Relaxed structures: Ta8Nb5

One point defect at a time was put into Ta8Nb5: Ta-on-Nb antisite (site 3 of 3); Ta vacancy (site 3 of 4); Nb-on-Ta antisite (site 4 of 4). The perfect cell has 26 atoms. Its lattice was held, and the atoms relaxed.

Ta8Nb5 (P-1), relaxed in PBEsol:
{"group": "P-1", "cell": {"a": 5.43, "b": 5.434, "c": 8.037, "alpha": 90.09, "beta": 104.31, "gamma": 95.14}, "sites": [["Nb", "1a", 0, 0, 0], ["Nb", "2i", 0.2254, 0.3853, 0.5366], ["Nb", "2i", 0.4559, 0.7743, 0.0748], ["Ta", "2i", 0.0842, 0.4574, 0.8478], ["Ta", "2i", 0.1522, 0.9285, 0.6911], ["Ta", "2i", 0.3139, 0.8412, 0.3852], ["Ta", "2i", 0.3839, 0.3125, 0.2313]]}

A neutral Ta-on-Nb antisite (site 3 of 3) in Ta8Nb5 (P-1), 26-atom cell, relaxed in r2SCAN:
26
Lattice="-4.9697 -5.4435 0.001 5.9865 -5.4558 0.0267 -0.5047 3.4469 7.8443" pbc="T T T"
Nb 0.508 -5.45 0.018
Nb -0.445 -8.568 0.606
Nb -0.955 -3.119 0.586
Ta -1.957 -6.211 1.223
Ta 3.534 -6.221 1.222
Ta -3.45 -3.813 1.814
Ta 2.035 -3.824 1.825
Ta 0.976 -6.896 2.444
Ta 0.456 -1.456 2.427
Ta -0.513 -4.499 3.03
Ta 4.971 -4.516 3.056
Nb -2.001 -2.166 3.644
Nb 3.492 -2.169 3.652
Ta -2.97 -5.301 4.214
Nb 2.507 -5.305 4.229
Ta -4.445 -2.933 4.827
Ta 1.044 -2.927 4.834
Ta 0.027 -5.998 5.431
Ta -0.473 -0.558 5.432
Ta -1.515 -3.623 6.043
Ta 3.956 -3.638 6.054
Ta -3.022 -1.232 6.664
Ta 2.462 -1.239 6.676
Nb 1.462 -4.333 7.277
Nb 0.965 1.114 7.255
Nb 0.512 -7.452 7.867

A neutral Ta-on-Nb antisite (site 3 of 3) in Ta8Nb5 (P-1), 26-atom cell, relaxed in PBEsol:
26
Lattice="-4.9418 -5.4136 0.0061 5.927 -5.4022 0.0119 -0.5074 3.4256 7.7793" pbc="T T T"
Nb 0.493 -5.408 0.012
Nb -0.466 -8.499 0.599
Nb -0.961 -3.092 0.584
Ta -1.961 -6.165 1.209
Ta 3.484 -6.162 1.202
Ta -3.438 -3.791 1.8
Ta 2.002 -3.789 1.803
Ta 0.955 -6.841 2.415
Ta 0.453 -1.442 2.401
Ta -0.52 -4.471 3.002
Ta 4.92 -4.476 3.014
Nb -1.994 -2.154 3.612
Nb 3.453 -2.145 3.61
Ta -2.967 -5.259 4.182
Nb 2.467 -5.251 4.187
Ta -4.431 -2.912 4.792
Ta 1.014 -2.898 4.789
Ta 0 -5.949 5.384
Ta -0.484 -0.551 5.386
Ta -1.517 -3.595 5.993
Ta 3.912 -3.598 5.993
Ta -3.006 -1.229 6.606
Ta 2.433 -1.225 6.61
Nb 1.434 -4.297 7.205
Nb 0.951 1.109 7.19
Nb 0.478 -7.39 7.793

A neutral Ta vacancy (site 3 of 4) in Ta8Nb5 (P-1), 26-atom cell, relaxed in r2SCAN:
25
Lattice="-4.9697 -5.4435 0.001 5.9865 -5.4558 0.0267 -0.5047 3.4469 7.8443" pbc="T T T"
Nb 0.507 -5.448 0.027
Nb -4.891 -5.368 0.101
Nb -0.511 -8.512 0.593
Nb -1.072 -3.167 0.629
Ta -2.028 -6.132 1.23
Ta 3.572 -6.125 1.196
Ta 2.038 -3.827 1.824
Ta 1.042 -6.989 2.428
Ta 0.404 -1.575 2.452
Ta 5.057 -4.484 3.019
Ta -0.434 -4.569 3.053
Nb -2.078 -2.238 3.565
Nb 3.481 -2.148 3.644
Nb -3.017 -5.244 4.105
Nb 2.518 -5.308 4.22
Ta -4.497 -2.914 4.907
Ta 1.03 -2.934 4.858
Ta -0.452 -0.526 5.414
Ta 0.033 -5.996 5.46
Ta -1.493 -3.635 6.024
Ta 3.953 -3.653 6.079
Ta -2.956 -1.25 6.577
Ta 2.473 -1.239 6.642
Nb 1.489 -4.352 7.346
Nb 0.965 1.128 7.268

A neutral Ta vacancy (site 3 of 4) in Ta8Nb5 (P-1), 26-atom cell, relaxed in PBEsol:
25
Lattice="-4.9418 -5.4136 0.0061 5.927 -5.4022 0.0119 -0.5074 3.4256 7.7793" pbc="T T T"
Nb 0.492 -5.407 0.019
Nb -4.877 -5.344 0.093
Nb -0.519 -8.453 0.588
Nb -1.055 -3.13 0.618
Ta -2.019 -6.095 1.221
Ta 3.518 -6.08 1.181
Ta 2.003 -3.792 1.801
Ta 1.011 -6.927 2.397
Ta 0.408 -1.541 2.422
Ta -0.457 -4.53 3.019
Ta 4.988 -4.448 2.987
Nb -2.058 -2.215 3.544
Nb 3.442 -2.129 3.603
Nb -3.003 -5.207 4.086
Nb 2.476 -5.259 4.182
Ta 1.003 -2.903 4.808
Ta -4.474 -2.898 4.863
Ta 0.002 -5.95 5.405
Ta -0.464 -0.524 5.372
Ta -1.497 -3.606 5.979
Ta 3.906 -3.611 6.011
Ta -2.953 -1.241 6.533
Ta 2.442 -1.226 6.582
Nb 0.949 1.123 7.199
Nb 1.457 -4.315 7.266

A neutral Nb-on-Ta antisite (site 4 of 4) in Ta8Nb5 (P-1), 26-atom cell, relaxed in r2SCAN:
26
Lattice="-4.9697 -5.4435 0.001 5.9865 -5.4558 0.0267 -0.5047 3.4469 7.8443" pbc="T T T"
Nb -4.955 -5.451 0.005
Nb -0.454 -8.575 0.596
Nb -0.951 -3.119 0.588
Ta -1.945 -6.216 1.2
Ta 3.528 -6.22 1.215
Ta -3.447 -3.819 1.822
Ta 2.022 -3.82 1.85
Ta 0.971 -6.899 2.441
Ta 0.463 -1.446 2.436
Ta -0.526 -4.505 3.041
Ta 4.952 -4.509 3.043
Nb -1.998 -2.15 3.637
Nb 3.488 -2.158 3.644
Nb -2.968 -5.3 4.224
Nb 2.506 -5.304 4.233
Ta -4.442 -2.945 4.825
Ta 1.042 -2.941 4.84
Ta 0.041 -6.007 5.442
Ta -0.48 -0.546 5.419
Ta -1.509 -3.607 6.035
Ta 3.955 -3.629 6.054
Ta -3.019 -1.231 6.656
Nb 2.461 -1.238 6.671
Nb 1.461 -4.349 7.285
Nb 0.966 1.108 7.267
Nb 0.015 -1.999 7.854

A neutral Nb-on-Ta antisite (site 4 of 4) in Ta8Nb5 (P-1), 26-atom cell, relaxed in PBEsol:
26
Lattice="-4.9418 -5.4136 0.0061 5.927 -5.4022 0.0119 -0.5074 3.4256 7.7793" pbc="T T T"
Nb -4.929 -5.421 0.009
Nb -0.473 -8.506 0.589
Nb -0.957 -3.092 0.585
Ta -1.951 -6.169 1.191
Ta 3.479 -6.16 1.194
Ta -3.435 -3.796 1.809
Ta 1.991 -3.786 1.823
Ta 0.951 -6.843 2.411
Ta 0.459 -1.433 2.41
Ta -0.532 -4.476 3.01
Ta 4.904 -4.468 3.004
Nb -1.992 -2.14 3.606
Nb 3.45 -2.136 3.603
Nb -2.965 -5.259 4.191
Nb 2.465 -5.251 4.19
Ta -4.427 -2.924 4.79
Ta 1.012 -2.909 4.795
Ta 0.012 -5.958 5.392
Ta -0.491 -0.54 5.376
Ta -1.513 -3.583 5.985
Ta 3.909 -3.589 5.993
Ta -3.003 -1.228 6.601
Nb 2.432 -1.223 6.605
Nb 1.433 -4.311 7.212
Nb 0.952 1.102 7.2
Nb -0.005 -1.978 7.785
